Relaxed structures from a DFT study of Al on Mg's site next to interstitial H in MgO (Fm-3m)

They can include metastable forms and reference structures, such as a clean host or a free molecule. Learned potentials proposed many of the starting structures, and made any amorphous part.

A periodic cell (AlHMg79O80), relaxed in r2SCAN:
161
Lattice="4.2038 8.4076 -8.4076 8.4076 8.4076 4.2038 8.4076 -8.4076 4.2038" pbc="T T T"
O 8.404 4.207 -6.303
Mg 4.222 6.327 -6.295
O 6.331 6.318 -6.28
Mg 8.41 6.31 -6.298
Mg 6.322 8.428 -6.293
Mg 8.425 10.526 -6.294
Al 12.641 0.068 -4.176
O 8.416 2.097 -4.204
Mg 10.499 2.115 -4.202
O 2.101 4.204 -4.204
Mg 4.203 4.206 -4.211
O 6.303 4.204 -4.205
Mg 8.404 4.207 -4.203
O 10.525 4.197 -4.205
O 4.207 6.318 -4.215
Mg 6.311 6.306 -4.199
O 8.414 6.303 -4.197
Mg 10.51 6.309 -4.2
O 6.293 8.405 -4.206
Mg 8.4 8.401 -4.199
O 10.506 8.394 -4.201
O 8.368 10.466 -4.196
Mg 10.479 10.47 -4.188
O 12.61 10.48 -4.202
O 10.355 12.445 -4.08
O 12.766 15.1 -4.052
O 12.622 0.081 -2.157
Mg 6.308 0.002 -2.102
O 8.423 -0.009 -2.126
Mg 10.515 0.004 -2.103
O 2.103 2.113 -2.099
Mg 4.21 2.111 -2.102
O 6.307 2.102 -2.107
Mg 8.41 2.095 -2.108
O 10.517 2.108 -2.113
Mg 12.62 2.132 -2.076
O 14.72 2.121 -2.099
O 4.206 4.208 -2.107
Mg 6.307 4.205 -2.098
O 8.412 4.205 -2.109
Mg 10.515 4.208 -2.102
O 12.622 4.203 -2.119
Mg 14.727 4.213 -2.097
O 16.819 4.211 -2.099
O 6.308 6.308 -2.103
Mg 8.408 6.306 -2.093
O 10.511 6.305 -2.098
Mg 12.613 6.31 -2.096
O 14.712 6.31 -2.099
O 8.404 8.4 -2.095
Mg 10.506 8.398 -2.088
O 12.609 8.402 -2.094
Mg 14.709 8.413 -2.1
O 16.8 8.439 -2.089
Mg 8.403 10.504 -2.096
O 10.505 10.47 -2.063
Mg 12.602 10.501 -2.099
O 14.704 10.517 -2.101
Mg 16.805 10.518 -2.103
Mg 10.489 12.589 -2.095
O 12.606 12.624 -2.125
Mg 14.704 12.619 -2.106
Mg 6.305 -2.098 -0.002
O 8.41 -2.102 -0.003
Mg 10.512 -2.104 -0.011
Mg 4.218 0.019 0.004
O 6.308 -0.003 -0.005
Mg 8.413 -0.01 -0.016
O 10.526 -0.007 -0.016
Mg 12.615 0.011 0.009
O 2.053 0.082 0.008
Mg 2.138 2.135 0.005
O 4.214 2.111 0
Mg 6.318 2.113 0.008
O 8.416 2.056 -0.045
Mg 10.512 2.101 -0.004
O 12.619 2.105 0.001
Mg 14.714 2.102 0.006
Mg 4.227 4.216 0.012
O 6.313 4.208 -0.002
Mg 8.421 4.183 -0.021
O 10.545 4.203 -0.032
Mg 12.617 4.211 0.002
O 14.709 4.21 0.005
Mg 16.795 4.184 0.015
Mg 6.297 6.315 -0.005
O 8.409 6.318 0.019
Mg 10.502 6.299 0.015
O 12.611 6.31 0.006
Mg 14.717 6.31 0.004
O 16.83 6.318 0
Mg 18.963 6.273 -0.022
Mg 8.403 8.402 0.002
O 10.497 8.401 0.026
Mg 12.609 8.407 0.006
O 14.709 8.41 0.004
Mg 16.81 8.402 -0.005
O 19.045 8.435 0.004
Mg 10.509 10.505 0.007
O 12.611 10.511 0.002
Mg 14.71 10.511 -0.001
O 8.531 4.037 1.947
O 6.199 6.425 1.996
Mg 6.3 -4.199 2.101
O 8.408 -4.21 2.115
Mg 10.518 -4.198 2.098
O 6.306 -2.102 2.103
Mg 8.41 -2.099 2.097
O 10.507 -2.104 2.092
Mg 12.612 -2.1 2.099
O 4.203 0.003 2.095
Mg 6.308 0.001 2.1
O 8.414 -0.014 2.094
Mg 10.52 -0.008 2.099
O 12.619 -0.004 2.101
Mg 14.713 0.004 2.105
O 6.31 2.089 2.103
Mg 8.423 2.063 2.07
O 10.543 2.064 2.098
Mg 12.614 2.098 2.106
O 14.707 2.105 2.107
Mg 10.516 4.182 2.084
O 12.61 4.208 2.108
Mg 14.707 4.207 2.112
O 16.781 4.2 2.138
O 10.501 6.311 2.12
Mg 12.606 6.308 2.106
O 14.71 6.311 2.104
Mg 16.824 6.297 2.091
O 18.932 6.309 2.09
Mg 10.515 8.413 2.109
O 12.604 8.413 2.113
Mg 6.369 4.239 2.163
Mg 8.387 6.273 2.15
O 8.415 8.436 2.231
H 7.481 5.271 3.278
O 8.419 -6.41 4.21
Mg 8.414 -4.18 4.204
O 10.502 -4.205 4.202
O 8.409 -2.1 4.203
Mg 10.512 -2.097 4.2
O 12.587 -2.097 4.18
Mg 8.408 -0.005 4.205
O 10.509 -0.003 4.207
Mg 12.611 0.002 4.206
O 14.722 0.03 4.195
Mg 10.508 2.094 4.198
O 12.606 2.11 4.209
Mg 14.707 2.11 4.203
O 16.812 2.093 4.223
Mg 8.382 4.115 4.18
O 10.483 4.218 4.203
Mg 12.6 4.209 4.206
O 14.703 4.21 4.215
Mg 16.809 4.206 4.206
Mg 10.522 6.329 4.223
O 12.601 6.323 4.208
Mg 12.606 -2.092 6.297
Mg 14.698 0.019 6.293
O 14.715 2.111 6.313
Mg 16.818 2.116 6.296
